Relaxed structures from a DFT study of interstitial H near the interface of monoclinic ZrO2(001) on amorphous SiO2

They can include metastable forms and reference structures, such as a clean host or a free molecule. Learned potentials proposed many of the starting structures, and made any amorphous part.

A periodic cell (HO178Si39Zr50, charge +1), relaxed in r2SCAN:
268
Lattice="11.5549 0 0 0.1303 11.6515 0 0 0 26.6745" pbc="T T T"
O 0.553 4.117 0.048
O 10.588 1.848 0.11
O 2.899 8.709 0.082
O 8.022 8.906 0.099
O 3.467 11.41 0.055
O 1.183 6.808 0.2
O 6.227 4.186 0.305
O 2.802 2.286 0.505
O 9.751 5.343 0.539
O 0.597 9.386 0.48
O 7.505 0.23 0.714
Zr 5.721 11.477 0.682
O 5.469 7.048 0.774
Zr 3.533 6.817 0.975
Zr 10.088 9.075 0.957
Zr 0.805 2.253 1.233
Zr 7.84 4.514 1.234
Zr 9.21 0.787 1.42
Zr 4.777 3.218 1.381
Zr 2.426 10.184 1.534
Zr 0.146 5.631 1.579
Zr 6.871 8.02 1.641
O 1.195 0.315 1.784
O 8.373 2.694 1.835
O 3.654 4.917 1.764
O 5.922 9.781 1.892
O 10.744 7.423 2.027
O 5.523 1.477 2.392
O 10.198 10.768 2.415
O 7.812 6.208 2.466
O 0.917 3.814 2.559
O 3.31 8.447 2.578
O 8.688 8.721 2.727
O 3.924 11.065 2.745
O 10.909 1.754 2.771
O 6.351 4.053 2.838
O 1.739 6.327 2.814
O 3.553 2.871 3.239
O 10.417 5.164 3.247
O 1.249 9.82 3.277
O 8.238 0.568 3.408
O 5.94 7.641 3.506
Zr 0.222 0.007 3.686
Zr 7.206 2.326 3.719
Zr 2.653 4.656 3.728
Zr 9.582 7.017 3.731
Zr 4.883 9.418 3.746
Zr 4.011 1.07 4.011
Zr 1.79 8.004 4.135
Zr 8.738 10.34 4.056
Zr 10.956 3.391 4.175
Zr 6.373 5.739 4.18
O 1.965 0.792 4.424
O 8.938 3.082 4.528
O 4.369 5.42 4.508
O 6.694 10.148 4.495
O 11.318 7.601 4.605
O 5.924 1.295 5.081
O 1.325 3.675 5.135
O 8.28 5.981 5.149
O 10.586 10.693 5.077
O 3.662 8.314 5.184
O 11.282 1.499 5.389
O 6.666 3.799 5.417
O 2.089 6.131 5.449
O 9.025 8.473 5.412
O 4.351 10.807 5.352
O 3.645 2.071 5.923
O 1.351 9.072 5.926
O 10.582 4.42 6.004
O 6 6.662 6.083
O 8.348 11.165 6.138
Zr 1.648 1.757 6.331
Zr 6.157 11.079 6.339
Zr 8.552 4.086 6.391
Zr 3.957 6.407 6.426
Zr 10.943 8.671 6.398
H 8.364 10.327 6.64
Zr 10.098 0.465 6.794
Zr 5.368 2.785 6.764
Zr 0.787 5.1 6.829
Zr 7.749 7.395 6.829
Zr 3.09 9.71 6.783
O 9.016 2.205 7.132
O 6.794 9.236 7.143
O 2.16 11.542 7.093
O 4.425 4.577 7.197
O 11.425 6.916 7.294
O 6.236 1.041 7.703
O 10.979 10.358 7.692
O 1.66 3.38 7.763
O 8.632 5.707 7.814
O 4.025 8.027 7.814
O 0.104 1.287 8.012
O 7.096 3.637 8.046
O 4.792 10.601 7.963
O 2.475 5.953 8.097
O 9.43 8.267 8.084
O 1.99 9.356 8.548
O 8.929 0.086 8.591
O 4.299 2.451 8.587
O 11.232 4.748 8.679
O 6.706 7.096 8.734
Zr 7.984 1.874 8.977
Zr 5.719 8.887 9.011
Zr 1.113 11.193 8.971
Zr 3.356 4.249 9.055
Zr 10.315 6.575 9.149
Zr 4.729 0.613 9.356
Zr 0.165 2.937 9.449
Zr 9.468 9.908 9.445
Zr 7.159 5.251 9.499
Zr 2.52 7.61 9.524
O 2.727 0.242 9.739
O 7.459 9.612 9.791
O 9.716 2.461 9.928
O 5.147 4.92 9.942
O 0.538 7.147 10.002
O 6.635 0.855 10.314
O 11.351 10.213 10.283
O 2.035 3.213 10.376
O 9.025 5.435 10.468
O 4.459 7.811 10.457
O 0.465 1.001 10.63
O 7.403 3.32 10.605
O 5.186 10.322 10.573
O 2.87 5.653 10.712
O 9.774 7.993 10.803
O 4.344 1.648 11.132
O 2.127 8.931 11.167
O 9.036 11.056 11.217
O 11.335 3.91 11.331
Zr 2.321 1.225 11.631
O 6.758 6.173 11.605
Zr 9.282 3.66 11.684
Zr 4.752 5.967 11.735
Zr 7.115 10.555 11.694
Zr 0.12 8.331 11.803
Zr 6.172 2.229 11.868
Zr 10.827 11.646 11.936
Zr 3.882 9.546 11.975
Zr 1.566 4.647 12.123
O 7.573 8.835 12.449
O 3.051 11.239 12.415
Zr 8.477 7.1 12.487
O 5.027 3.88 12.59
O 1.486 6.951 12.653
O 11.059 9.919 12.784
O 9.693 1.68 12.912
O 2.56 2.923 12.941
O 7.258 0.699 12.963
O 7.659 3.109 13.136
O 4.027 7.784 13.09
O 0.705 0.649 13.245
O 9.43 4.983 13.18
O 5.499 10.623 13.163
O 10.573 7.123 13.269
O 3.305 5.46 13.375
Si 4.02 3.111 13.64
O 4.782 1.6 13.685
Si 8.289 1.736 13.745
O 0.469 4.839 13.73
Si 2.734 6.956 13.682
Si 10.665 5.636 14.03
Si 5.05 0.058 14.325
O 1.592 9.904 14.341
O 8.171 7.016 14.469
Si 0.844 11.38 14.568
O 3.913 3.549 15.143
O 3.939 11.125 15.137
O 10.881 11.124 15.128
O 2.296 7.486 15.152
O 8.214 1.702 15.366
O 6.148 0.263 15.475
O 10.482 5.424 15.623
Si 1.616 8.886 15.626
O 9.058 9.21 15.637
O 1.533 0.394 15.814
Si 8.34 7.757 15.885
O 11.626 8.76 16.07
Si 10.44 9.888 16.101
Si 6.899 1.403 16.329
Si 2.938 11.207 16.389
O 6.004 2.757 16.528
O 6.882 7.925 16.534
Si 4.613 3.611 16.587
O 2.483 9.679 16.757
O 4.782 5.187 16.881
O 9.181 6.999 17.073
Si 10.379 5.918 17.16
O 3.463 0.325 17.634
O 3.525 2.984 17.593
O 0.225 6.596 17.602
O 10.301 10.476 17.581
O 4.657 7.76 17.732
O 7.219 0.784 17.784
Si 6.161 8.383 17.89
Si 4.255 6.209 18.032
O 6.385 9.975 17.976
O 10.126 4.766 18.313
O 2.677 6.082 18.265
Si 3.098 1.69 18.445
O 1.521 1.671 18.762
Si 7.08 11.181 18.806
Si 1.23 6.459 18.856
Si 10.133 10.737 19.155
O 6.723 7.763 19.295
O 5.05 5.722 19.352
O 10.796 0.438 19.536
O 8.532 10.822 19.456
O 1.315 7.847 19.66
O 4.007 1.742 19.762
Si 10.826 4.45 19.777
O 0.651 5.303 19.831
Si 0.395 1.5 19.921
O 11.183 2.906 20.045
O 10.835 9.532 19.987
O 5.99 11.487 19.96
Si 6.219 6.488 20.153
O 7.461 5.503 20.404
Si 0.728 9.048 20.541
O 1.828 10.251 20.509
Si 4.845 0.8 20.761
O 9.874 4.872 21.022
O 1.188 1.026 21.28
O 3.692 0.01 21.625
O 5.854 1.742 21.59
Si 8.399 5.029 21.63
O 5.547 6.871 21.591
Si 2.214 11.356 21.648
O 5.287 4.243 22.068
O 0.556 8.593 22.094
O 7.803 3.607 22.208
Si 6.295 3.029 22.437
Si 5.099 5.742 22.661
O 8.364 6.193 22.787
O 1.735 10.711 23.086
O 3.599 5.852 23.191
Si 0.768 9.43 23.459
O 6.1 2.514 23.974
O 6.057 5.878 23.964
O 10.894 9.904 24.036
Si 7.462 6.636 24.073
O 7.209 8.212 24.316
O 10.21 0.704 24.396
O 1.725 4.698 24.413
O 11.33 2.999 24.475
O 8.379 10.481 24.547
O 3.562 1.45 24.639
Si 3.24 5.186 24.629
O 1.359 8.473 24.628
O 10.8 5.52 24.813
Si 9.904 10.858 24.858
Si 4.841 2.446 24.961
O 4.164 3.906 25.037
Si 0.341 4.378 25.11
Si 11.185 1.62 25.259
Si 7.37 9.476 25.333
O 8.219 6.065 25.403
O 1.134 1.072 25.707
O 3.453 6.235 25.789
Si 9.778 6.242 25.831
O 6.04 10.273 25.77
Si 2.768 1.093 26.01
O 10.227 7.756 26.057
Si 1.401 8.288 26.225
O 5.272 1.835 26.424
O 10.049 10.859 26.483

A periodic cell (HO178Si39Zr50, charge +1), relaxed in r2SCAN:
268
Lattice="11.5549 0 0 0.1303 11.6515 0 0 0 26.6745" pbc="T T T"
O 0.551 4.115 0.045
O 10.589 1.851 0.1
O 2.902 8.701 0.08
O 8.022 8.912 0.108
O 3.469 11.408 0.054
O 1.184 6.799 0.203
O 6.21 4.184 0.31
O 2.797 2.285 0.5
O 9.749 5.344 0.548
O 0.599 9.378 0.485
O 7.502 0.261 0.632
Zr 5.729 11.479 0.655
O 5.492 7.053 0.769
Zr 3.56 6.817 0.967
Zr 10.087 9.076 0.977
Zr 0.798 2.251 1.227
Zr 7.829 4.52 1.232
Zr 9.195 0.784 1.397
Zr 4.766 3.208 1.381
Zr 2.427 10.176 1.53
Zr 0.144 5.629 1.582
Zr 6.878 8.038 1.662
O 1.197 0.31 1.78
O 8.379 2.708 1.827
O 3.653 4.921 1.772
O 5.909 9.794 1.889
O 10.749 7.423 2.039
O 5.507 1.465 2.375
O 10.202 10.777 2.422
O 7.807 6.209 2.475
O 0.914 3.811 2.554
O 3.308 8.436 2.577
O 8.69 8.727 2.743
O 10.907 1.754 2.759
O 6.35 4.044 2.845
O 1.724 6.32 2.831
O 3.897 11.053 2.764
O 3.543 2.863 3.239
O 10.404 5.156 3.247
O 8.191 0.554 3.307
O 1.247 9.808 3.273
O 5.924 7.632 3.507
Zr 7.201 2.311 3.708
Zr 2.649 4.649 3.725
Zr 9.575 7.026 3.736
Zr 4.865 9.414 3.746
Zr 0.347 11.647 3.665
Zr 3.997 1.058 4.015
Zr 1.778 8 4.139
Zr 8.737 10.383 4.11
Zr 10.942 3.387 4.16
Zr 6.372 5.733 4.181
O 1.948 0.781 4.431
O 4.367 5.411 4.514
O 6.707 10.1 4.477
O 8.933 3.037 4.551
O 11.32 7.592 4.621
O 5.889 1.315 5.056
O 1.304 3.654 5.13
O 10.625 10.64 5.084
O 8.275 5.972 5.151
O 3.654 8.307 5.186
O 11.24 1.467 5.374
O 6.666 3.793 5.43
O 9.035 8.449 5.422
O 4.391 10.797 5.354
O 2.09 6.109 5.453
O 3.613 2.063 5.932
O 1.354 9.065 5.945
O 10.574 4.425 5.99
O 8.339 11.402 5.979
O 6 6.656 6.092
Zr 1.607 1.737 6.324
Zr 6.288 11.051 6.287
Zr 8.551 4.081 6.389
Zr 3.959 6.397 6.422
Zr 10.938 8.673 6.402
Zr 9.997 0.42 6.7
Zr 5.346 2.763 6.738
Zr 0.785 5.082 6.811
Zr 7.755 7.403 6.82
Zr 3.117 9.717 6.773
O 6.79 9.222 7.147
O 2.148 11.53 7.087
O 9.045 2.244 7.221
O 4.407 4.561 7.189
O 11.435 6.896 7.295
O 6.271 1.047 7.706
O 10.896 10.374 7.734
O 1.652 3.362 7.761
O 8.627 5.699 7.824
O 4.027 8.026 7.815
O 0.069 1.27 8.011
O 4.814 10.608 7.964
O 7.063 3.673 8.061
O 2.473 5.945 8.103
O 9.447 8.213 8.098
H 8.009 11.276 8.317
O 1.99 9.355 8.55
O 8.728 0.007 8.576
O 4.309 2.445 8.586
O 11.215 4.708 8.666
O 6.714 7.115 8.746
Zr 1.101 11.197 8.946
Zr 7.928 2.011 8.996
Zr 3.352 4.238 9.046
Zr 5.709 8.897 8.995
Zr 10.335 6.519 9.129
Zr 4.73 0.604 9.336
Zr 0.158 2.896 9.432
Zr 7.149 5.296 9.514
Zr 2.518 7.609 9.511
Zr 9.528 9.747 9.519
O 2.722 0.247 9.72
O 7.474 9.639 9.759
O 5.139 4.932 9.936
O 9.692 2.399 9.958
O 0.535 7.133 10.013
O 6.645 0.877 10.312
O 11.386 10.192 10.3
O 2.023 3.197 10.367
O 9.029 5.439 10.489
O 4.454 7.811 10.456
O 0.46 0.987 10.628
O 7.388 3.351 10.619
O 5.202 10.319 10.574
O 2.863 5.639 10.72
O 9.777 8.009 10.791
O 4.345 1.631 11.131
O 2.137 8.902 11.182
O 9.059 11.03 11.203
O 11.324 3.894 11.322
Zr 2.326 1.204 11.618
O 6.751 6.174 11.61
Zr 9.284 3.652 11.694
Zr 4.738 5.957 11.735
Zr 7.127 10.557 11.679
Zr 0.153 8.318 11.818
Zr 6.163 2.214 11.878
Zr 10.833 11.635 11.944
Zr 3.901 9.523 11.973
Zr 1.561 4.623 12.113
O 7.583 8.828 12.422
O 3.056 11.213 12.395
Zr 8.47 7.085 12.501
O 5.025 3.869 12.59
O 1.486 6.936 12.679
O 11.056 9.898 12.787
O 9.7 1.663 12.926
O 2.56 2.905 12.932
O 7.266 0.681 12.961
O 7.66 3.089 13.137
O 4.033 7.759 13.095
O 0.718 0.628 13.243
O 9.423 4.96 13.201
O 5.508 10.609 13.16
O 10.567 7.097 13.252
O 3.302 5.437 13.38
Si 4.015 3.1 13.638
O 4.788 1.589 13.681
O 0.465 4.811 13.723
Si 2.742 6.935 13.697
Si 8.293 1.719 13.75
Si 10.669 5.617 14.03
Si 5.055 0.043 14.321
O 1.598 9.884 14.342
O 8.165 7.013 14.473
Si 0.853 11.362 14.568
O 3.904 3.524 15.145
O 3.94 11.112 15.127
O 10.888 11.109 15.125
O 2.311 7.471 15.166
O 8.212 1.688 15.37
O 6.149 0.251 15.475
O 10.499 5.428 15.625
Si 1.626 8.871 15.632
O 9.066 9.197 15.641
O 1.538 0.379 15.814
Si 8.342 7.749 15.893
O 11.634 8.748 16.073
Si 10.45 9.877 16.104
Si 6.896 1.391 16.332
Si 2.946 11.196 16.387
O 6 2.743 16.529
O 6.883 7.921 16.535
Si 4.607 3.596 16.588
O 2.494 9.669 16.759
O 4.776 5.175 16.872
O 9.179 6.983 17.076
Si 10.386 5.911 17.166
O 3.476 0.318 17.625
O 3.521 2.976 17.599
O 0.226 6.596 17.616
O 10.312 10.472 17.58
O 4.657 7.747 17.729
O 7.216 0.772 17.787
Si 6.158 8.375 17.892
Si 4.257 6.195 18.03
O 6.379 9.966 17.976
O 10.134 4.755 18.312
O 2.679 6.068 18.267
Si 3.101 1.675 18.445
O 1.524 1.644 18.763
Si 7.08 11.168 18.81
Si 1.236 6.449 18.866
Si 10.138 10.723 19.156
O 5.06 5.707 19.343
O 6.725 7.754 19.292
O 10.797 0.424 19.546
O 8.535 10.803 19.451
O 1.329 7.836 19.671
O 4.011 1.725 19.76
Si 10.831 4.438 19.779
O 0.655 5.292 19.836
Si 0.399 1.484 19.925
O 11.191 2.893 20.041
O 10.841 9.514 19.981
O 5.996 11.472 19.968
Si 6.224 6.477 20.15
O 7.468 5.497 20.403
Si 0.733 9.037 20.546
O 1.83 10.243 20.513
Si 4.849 0.788 20.765
O 9.877 4.857 21.022
O 1.192 1.017 21.285
O 3.695 -0.001 21.629
O 5.856 1.737 21.587
Si 8.403 5.019 21.632
O 5.548 6.864 21.584
Si 2.218 11.345 21.654
O 5.287 4.239 22.063
O 0.555 8.587 22.099
O 7.803 3.598 22.205
Si 6.293 3.024 22.435
Si 5.1 5.737 22.658
O 8.368 6.181 22.79
O 1.74 10.7 23.09
O 3.598 5.854 23.183
Si 0.769 9.421 23.466
O 6.094 2.51 23.969
O 6.057 5.873 23.96
O 10.898 9.9 24.04
Si 7.465 6.625 24.077
O 7.221 8.202 24.318
O 10.21 0.699 24.395
O 1.717 4.714 24.408
O 11.337 2.997 24.468
O 8.383 10.472 24.549
O 3.555 1.446 24.631
Si 3.235 5.19 24.622
O 1.357 8.462 24.633
O 10.791 5.518 24.817
Si 9.907 10.853 24.863
Si 4.831 2.445 24.953
O 4.154 3.904 25.018
Si 0.338 4.379 25.109
Si 11.187 1.619 25.252
Si 7.374 9.467 25.334
O 8.216 6.053 25.409
O 1.133 1.065 25.703
O 3.462 6.234 25.784
Si 9.775 6.241 25.84
O 6.035 10.255 25.756
Si 2.767 1.09 26.008
O 10.221 7.755 26.07
Si 1.4 8.278 26.231
O 5.259 1.837 26.415
O 10.053 10.854 26.488

A periodic cell (HO178Si39Zr50, charge +1), relaxed in r2SCAN:
268
Lattice="11.5549 0 0 0.1303 11.6515 0 0 0 26.6745" pbc="T T T"
O 0.557 4.124 0.042
O 10.59 1.861 0.098
O 2.905 8.717 0.076
O 8.03 8.928 0.104
O 3.472 11.421 0.053
O 1.192 6.81 0.205
O 6.211 4.198 0.299
O 2.799 2.298 0.494
O 9.756 5.351 0.547
O 0.602 9.388 0.485
O 7.504 0.281 0.617
Zr 5.732 11.493 0.649
O 5.507 7.078 0.737
Zr 3.578 6.837 0.954
Zr 10.092 9.087 0.974
Zr 0.799 2.257 1.227
Zr 7.83 4.535 1.219
Zr 9.197 0.79 1.39
Zr 4.762 3.224 1.369
Zr 2.426 10.189 1.531
Zr 0.155 5.633 1.58
Zr 6.884 8.052 1.655
O 1.199 0.322 1.785
O 8.376 2.719 1.821
O 3.668 4.948 1.774
O 5.928 9.815 1.894
O 10.754 7.43 2.034
O 5.505 1.485 2.367
O 10.202 10.788 2.418
O 7.811 6.219 2.468
O 0.922 3.816 2.554
O 3.311 8.448 2.572
O 8.695 8.732 2.739
O 10.904 1.761 2.758
O 6.351 4.061 2.832
O 1.723 6.327 2.839
O 3.902 11.066 2.757
O 3.537 2.881 3.221
O 10.414 5.159 3.247
O 8.174 0.554 3.293
O 1.25 9.822 3.277
O 5.91 7.634 3.482
Zr 0.207 0.006 3.677
Zr 7.208 2.329 3.684
Zr 2.651 4.666 3.729
Zr 9.592 7.028 3.724
Zr 4.872 9.432 3.742
Zr 3.98 1.082 4.003
Zr 1.791 8.014 4.137
Zr 8.729 10.389 4.104
Zr 10.955 3.385 4.165
Zr 6.373 5.745 4.167
O 1.949 0.793 4.429
O 8.939 3.031 4.539
O 4.378 5.409 4.53
O 6.698 10.094 4.502
O 11.336 7.597 4.61
O 5.893 1.323 5.045
O 1.311 3.671 5.129
O 8.286 5.942 5.14
O 10.608 10.631 5.079
O 3.674 8.326 5.184
O 4.386 10.832 5.346
O 11.249 1.464 5.38
O 6.667 3.799 5.417
O 9.037 8.415 5.415
O 2.103 6.127 5.461
O 3.622 2.097 5.916
O 1.375 9.069 5.946
O 10.58 4.418 5.996
O 8.325 11.395 5.964
O 6.019 6.723 6.068
Zr 6.266 11.192 6.247
Zr 1.607 1.75 6.329
Zr 8.56 4.034 6.387
Zr 3.964 6.421 6.426
Zr 10.95 8.679 6.39
Zr 9.985 0.393 6.749
Zr 5.342 2.811 6.752
Zr 0.779 5.102 6.822
Zr 7.823 7.278 6.796
Zr 3.135 9.733 6.777
O 2.2 11.551 7.096
O 9.068 2.229 7.194
O 4.446 4.609 7.22
O 6.955 9.271 7.163
O 11.419 6.916 7.302
H 7.77 9.66 7.511
O 6.24 1.096 7.685
O 10.979 10.352 7.707
O 1.66 3.393 7.755
O 8.663 5.674 7.809
O 4.07 8.04 7.811
O 4.902 10.576 7.942
O 0.115 1.284 8.006
O 7.097 3.643 8.052
O 2.481 5.972 8.102
O 9.414 8.26 8.088
O 8.863 0.035 8.559
O 4.284 2.454 8.582
O 2.03 9.366 8.552
O 11.236 4.746 8.684
O 6.718 7.082 8.712
Zr 1.118 11.21 8.949
Zr 7.99 1.874 8.975
Zr 3.348 4.255 9.057
Zr 5.694 8.857 9.065
Zr 10.327 6.568 9.155
Zr 4.74 0.61 9.325
Zr 0.163 2.919 9.433
Zr 7.152 5.244 9.504
Zr 2.513 7.619 9.524
Zr 9.508 9.898 9.464
O 2.747 0.227 9.733
O 7.464 9.599 9.767
O 9.722 2.421 9.955
O 5.147 4.908 9.956
O 0.545 7.151 10.008
O 6.633 0.84 10.303
O 11.378 10.217 10.29
O 2.031 3.207 10.368
O 9.023 5.434 10.47
O 4.463 7.803 10.463
O 0.482 0.997 10.624
O 7.409 3.309 10.604
O 5.187 10.306 10.585
O 2.872 5.646 10.721
O 9.788 7.996 10.807
O 4.355 1.642 11.117
O 2.135 8.92 11.184
O 9.048 11.054 11.205
O 11.334 3.907 11.328
Zr 2.339 1.216 11.615
O 6.757 6.169 11.611
Zr 9.287 3.652 11.684
Zr 7.123 10.553 11.681
Zr 4.753 5.941 11.751
Zr 0.13 8.33 11.818
Zr 10.709 0.001 11.936
Zr 6.176 2.217 11.862
Zr 3.885 9.541 11.996
Zr 1.562 4.633 12.12
O 7.581 8.83 12.43
O 3.065 11.238 12.425
Zr 8.482 7.092 12.486
O 5.032 3.868 12.595
O 1.488 6.939 12.662
O 11.054 9.921 12.784
O 9.7 1.675 12.92
O 2.566 2.911 12.933
O 7.267 0.691 12.955
O 7.661 3.1 13.134
O 4.03 7.767 13.096
O 0.714 0.639 13.24
O 9.431 4.977 13.182
O 5.516 10.612 13.164
O 10.578 7.114 13.271
O 3.305 5.444 13.384
Si 4.022 3.095 13.64
O 4.785 1.585 13.679
Si 8.293 1.73 13.745
O 0.469 4.824 13.731
Si 2.737 6.941 13.69
Si 10.668 5.626 14.032
Si 5.059 0.045 14.324
O 1.597 9.889 14.337
O 8.177 7.021 14.466
Si 0.855 11.37 14.563
O 3.91 3.528 15.144
O 3.955 11.098 15.136
O 10.896 11.121 15.133
O 2.301 7.475 15.158
O 8.216 1.699 15.366
O 6.154 0.262 15.475
O 10.486 5.418 15.625
Si 1.621 8.876 15.627
O 9.064 9.213 15.639
O 1.552 0.387 15.802
Si 8.349 7.759 15.884
O 11.63 8.753 16.069
Si 10.45 9.886 16.104
Si 6.902 1.402 16.33
Si 2.95 11.196 16.385
O 6.005 2.753 16.53
O 6.89 7.925 16.531
Si 4.611 3.603 16.587
O 2.486 9.672 16.757
O 4.776 5.182 16.872
O 9.191 7 17.071
Si 10.387 5.916 17.162
O 3.475 0.32 17.626
O 3.523 2.979 17.595
O 0.237 6.59 17.6
O 10.315 10.473 17.585
O 4.664 7.756 17.727
O 7.223 0.782 17.785
Si 6.167 8.383 17.886
Si 4.264 6.204 18.03
O 6.385 9.976 17.969
O 10.132 4.768 18.317
O 2.688 6.08 18.276
Si 3.1 1.68 18.441
O 1.523 1.651 18.756
Si 7.082 11.177 18.805
Si 1.238 6.457 18.859
Si 10.137 10.734 19.158
O 5.073 5.717 19.341
O 6.734 7.766 19.289
O 10.794 0.437 19.544
O 8.535 10.814 19.451
O 1.317 7.849 19.658
O 4.007 1.733 19.759
Si 10.834 4.449 19.78
O 0.658 5.304 19.835
Si 0.4 1.494 19.921
O 11.196 2.905 20.04
O 10.838 9.53 19.993
O 5.994 11.481 19.96
Si 6.233 6.49 20.148
O 7.479 5.512 20.405
Si 0.732 9.046 20.544
O 1.833 10.25 20.511
Si 4.849 0.796 20.76
O 9.885 4.866 21.028
O 1.194 1.025 21.28
O 3.698 0.007 21.627
O 5.859 1.747 21.578
Si 8.409 5.028 21.634
O 5.556 6.876 21.581
Si 2.22 11.354 21.651
O 5.292 4.25 22.057
O 0.563 8.591 22.097
O 7.806 3.606 22.203
Si 6.295 3.033 22.427
Si 5.105 5.748 22.652
O 8.375 6.186 22.797
O 1.741 10.709 23.088
O 3.602 5.864 23.175
Si 0.772 9.428 23.462
O 6.093 2.519 23.962
O 6.059 5.881 23.958
O 10.899 9.908 24.036
Si 7.468 6.631 24.08
O 7.226 8.209 24.32
O 10.214 0.708 24.392
O 1.717 4.731 24.402
O 11.344 3.005 24.465
O 8.385 10.483 24.545
O 3.554 1.455 24.626
Si 3.236 5.201 24.613
O 1.359 8.472 24.632
O 10.791 5.524 24.815
Si 4.83 2.455 24.944
Si 9.91 10.862 24.858
O 4.151 3.914 25.012
Si 0.341 4.389 25.106
Si 11.19 1.627 25.25
Si 7.378 9.477 25.331
O 8.217 6.06 25.416
O 1.134 1.072 25.704
O 3.465 6.245 25.776
Si 9.778 6.249 25.84
O 6.038 10.263 25.755
Si 2.768 1.1 26.004
O 10.225 7.763 26.068
Si 1.404 8.289 26.23
O 5.259 1.849 26.407
O 10.056 10.864 26.483
